Relaxed surfaces of CoMoN2 (P63/mmc)

Miller indices refer to the conventional cell with roughly a = 2.8 Å, c = 10.2 Å. A slab's termination, or an adsorbate's site, needn't be the most stable one. Unless it was free, the lattice is the bulk crystal's, which may come from another functional.

A (10-13) slab (24 Co, 24 Mo and 48 N atoms), relaxed in PBEsol:
96
Lattice="2.8335 0 0 0 25.0397 0 0 0 26.4892" pbc="T T F"
N 1.417 10.533 7.681
Co 0 11.633 7.694
N 0 22.925 7.667
Mo 1.417 21.512 7.822
Mo 0 9.122 8.04
Co 0 24.767 7.958
N 1.417 0.874 8.303
N 1.417 16.64 8.313
Co 0 17.842 8.294
N 1.417 19.464 8.265
N 0 4.266 8.401
Co 1.417 5.472 8.39
N 0 7.05 8.386
N 0 13.183 8.613
Mo 0 2.283 8.737
Mo 1.417 14.609 8.748
Co 1.417 23.483 9.466
Mo 0 20.001 9.713
Mo 1.417 7.572 9.847
N 1.417 21.572 9.83
N 0 9.172 9.975
N 0 15.167 10.202
Co 1.417 16.56 10.221
N 1.417 2.724 10.251
Co 0 4.143 10.349
N 0 18.004 10.299
N 1.417 5.57 10.417
N 0 24.108 10.58
Mo 1.417 0.676 10.681
N 1.417 11.595 10.746
Mo 0 13.061 10.712
Co 1.417 9.723 11.21
Co 0 22.082 11.198
Mo 1.417 18.605 11.74
N 0 20.184 11.844
Mo 0 6.164 11.856
N 1.417 7.743 11.945
N 0 1.219 12.155
N 1.417 13.741 12.205
Co 0 15.11 12.193
Co 1.417 2.688 12.293
N 1.417 16.589 12.297
N 0 4.1 12.381
N 1.417 22.626 12.547
N 0 10.141 12.63
Mo 0 24.203 12.66
Mo 1.417 11.728 12.765
Co 1.417 20.64 13.194
Co 0 8.262 13.295
Mo 0 17.174 13.725
Mo 1.417 4.699 13.829
N 0 6.277 13.942
N 1.417 18.761 13.859
N 1.417 24.802 14.109
Co 0 1.174 14.196
N 0 12.313 14.192
N 1.417 2.643 14.335
Co 1.417 13.792 14.296
N 0 15.161 14.284
N 0 21.159 14.544
N 1.417 8.719 14.646
Mo 1.417 22.738 14.633
Mo 0 10.297 14.749
Co 1.417 6.82 15.291
Co 0 19.179 15.28
N 0 17.307 15.743
Mo 0 3.187 15.808
Mo 1.417 15.841 15.777
N 1.417 4.794 15.909
N 0 23.333 16.072
Co 1.417 24.759 16.14
N 0 1.138 16.238
N 1.417 10.898 16.19
Co 0 12.343 16.268
N 1.417 13.735 16.287
N 1.417 19.73 16.514
Mo 0 21.33 16.642
N 0 7.33 16.659
Mo 1.417 8.901 16.776
Co 0 5.419 17.024
Mo 0 14.293 17.741
Mo 1.417 1.579 17.752
N 1.417 15.719 17.877
N 1.417 21.852 18.103
Co 0 23.431 18.099
N 1.417 24.636 18.088
N 0 2.988 18.186
N 0 9.438 18.224
Co 1.417 11.06 18.195
N 0 12.262 18.176
Mo 1.417 19.78 18.449
Co 1.417 4.135 18.531
Mo 0 7.39 18.667
N 1.417 5.977 18.822
Co 1.417 17.269 18.795
N 0 18.369 18.808

A (10-13) slab (12 Co, 12 Mo and 24 N atoms), relaxed in PBEsol with the first 18 atoms held:
48
Lattice="2.8335 0 0 1.4168 12.5199 0 0 0 25.993" pbc="T T F"
Mo 1.417 0.605 10.764
Co 1.417 9.634 11.26
Mo 2.834 6.143 11.756
N 1.417 7.713 11.885
N 2.834 1.212 12.216
Co 1.417 2.653 12.252
N 2.834 4.093 12.288
N 2.834 10.113 12.619
Mo 1.417 11.682 12.748
Co 2.834 8.191 13.245
Mo 1.417 4.7 13.741
N 2.834 6.27 13.87
Co 2.834 1.21 14.237
N 2.834 12.289 14.201
N 1.417 2.65 14.273
N 1.417 8.67 14.604
Mo 2.834 10.239 14.733
Co 1.417 6.748 15.229
N 1.417 10.338 7.516
Mo 2.834 8.994 7.803
Co 1.417 12.126 7.958
N 2.834 4.144 8.347
Co 1.417 5.355 8.329
N 2.834 6.957 8.302
N 1.417 0.736 8.379
Mo 2.834 2.165 8.757
Co 2.834 10.936 9.514
Mo 1.417 7.519 9.74
N 2.834 9.076 9.824
N 1.417 2.649 10.242
Co 2.834 4.094 10.294
N 1.417 5.521 10.326
N 1.417 11.564 10.657
N 1.417 4.796 15.74
Mo 2.834 3.311 15.752
N 1.417 10.845 16.168
Co 2.834 12.276 16.228
N 2.834 1.199 16.258
N 2.834 7.249 16.525
Mo 1.417 8.833 16.714
Mo 1.417 1.713 17.706
N 2.834 3.142 17.858
N 2.834 12.194 18.147
N 2.834 9.323 18.171
Co 1.417 10.984 18.164
Mo 2.834 7.228 18.459
Co 2.834 4.708 18.76
N 1.417 5.809 18.788

A (10-14) slab (12 Co, 12 Mo and 24 N atoms), relaxed in PBEsol:
48
Lattice="2.8335 0 0 0 14.1031 0 0 0 24.0882" pbc="T T F"
N 1.417 10.113 7.229
N 1.417 0.65 7.305
N 0 4.002 7.541
Co 1.417 5.189 7.644
Mo 0 8.863 7.621
Mo 0 1.947 7.681
N 0 6.782 7.864
Co 1.417 11.761 7.998
N 0 12.577 8.97
N 1.417 2.264 9.216
Mo 1.417 0.079 9.278
Co 0 3.661 9.44
Mo 1.417 7.119 9.362
Co 0 10.597 9.583
N 1.417 5.051 9.67
N 0 8.688 9.658
N 0 0.482 10.848
N 1.417 10.987 10.85
Co 1.417 1.876 11.129
Co 1.417 8.927 11.136
Mo 0 12.536 11.139
Mo 0 5.452 11.184
N 0 3.315 11.461
N 1.417 6.991 11.493
N 0 9.26 12.595
N 1.417 12.936 12.627
Mo 1.417 3.715 12.949
Mo 1.417 10.799 12.904
Co 0 0.272 12.959
Co 0 7.324 12.953
N 1.417 1.666 13.241
N 0 5.264 13.238
N 1.417 7.563 14.43
N 0 11.2 14.418
Co 1.417 5.654 14.506
Co 1.417 12.59 14.648
Mo 0 9.132 14.726
Mo 0 2.069 14.811
N 0 13.987 14.873
N 1.417 3.674 15.118
Co 0 4.49 16.09
N 1.417 9.469 16.225
Mo 1.417 0.201 16.407
Co 0 11.062 16.444
Mo 1.417 7.388 16.467
N 1.417 12.249 16.547
N 0 1.498 16.783
N 0 6.138 16.859

A (10-12) slab (10 Co, 10 Mo and 20 N atoms), relaxed in PBEsol with the first 16 atoms held:
40
Lattice="2.8335 0 0 0 11.2534 0 0 0 24.8851" pbc="T T F"
N 1.417 6.262 10.672
Mo 0 4.694 10.821
Mo 1.417 10.321 10.821
N 0 8.754 10.97
N 0 2.77 11.706
Co 1.417 1.346 11.925
Co 0 6.973 11.925
N 0 11.175 12.144
N 0 5.192 12.88
Mo 1.417 3.624 13.029
Mo 0 9.251 13.029
N 1.417 7.683 13.179
N 1.417 1.7 13.915
Co 0 0.276 14.133
Co 1.417 5.902 14.133
N 1.417 10.105 14.352
N 0 4.779 7.428
Co 1.417 3.369 7.66
N 0 2.154 7.805
Co 0 9.053 8.012
N 1.417 10.207 7.999
Mo 0 0.307 8.513
Mo 1.417 5.693 8.526
N 0 7.329 8.564
N 1.417 3.86 9.538
Co 1.417 7.927 9.727
Co 0 2.422 9.756
N 1.417 0.969 9.936
N 1.417 4.098 15.104
Mo 0 2.549 15.231
Mo 1.417 8.217 15.213
N 0 6.67 15.319
N 0 0.52 16.197
Co 1.417 10.424 16.337
Co 0 4.677 16.615
N 0 8.989 16.587
N 0 2.936 17.294
Mo 0 7.061 17.293
Mo 1.417 1.533 17.371
N 1.417 5.686 17.458

A (10-10) slab (10 Co, 10 Mo and 20 N atoms), relaxed in PBEsol:
40
Lattice="2.8335 0 0 0 10.1268 0 0 0 26.8495" pbc="T T F"
N 1.417 3.84 7.188
Mo 0 2.356 7.328
Co 0 4.785 7.816
N 1.417 1.223 8.193
N 0 6.158 9.018
N 0 8.913 9.014
Co 1.417 10.081 9.608
Mo 1.417 7.624 9.689
Mo 1.417 2.546 9.772
Co 1.417 5.113 9.841
N 0 1.251 10.576
N 0 3.877 10.59
N 1.417 8.981 11.329
N 1.417 6.323 11.392
Co 0 0.04 12.141
Mo 0 2.579 12.236
Co 0 5.126 12.228
Mo 0 7.651 12.169
N 1.417 1.24 13.032
N 1.417 3.926 13.055
N 0 6.304 13.817
N 0 8.989 13.795
Co 1.417 0.063 14.621
Mo 1.417 7.642 14.613
Mo 1.417 2.587 14.681
Co 1.417 5.103 14.708
N 0 1.259 15.458
N 0 3.918 15.521
N 1.417 6.315 16.273
N 1.417 8.94 16.26
Co 0 0.049 17.008
Mo 0 7.609 17.078
Mo 0 2.56 17.161
Co 0 5.017 17.241
N 1.417 1.095 17.832
N 1.417 3.85 17.836
N 0 6.286 18.657
Co 1.417 9.848 19.033
Mo 1.417 7.42 19.521
N 0 8.904 19.662
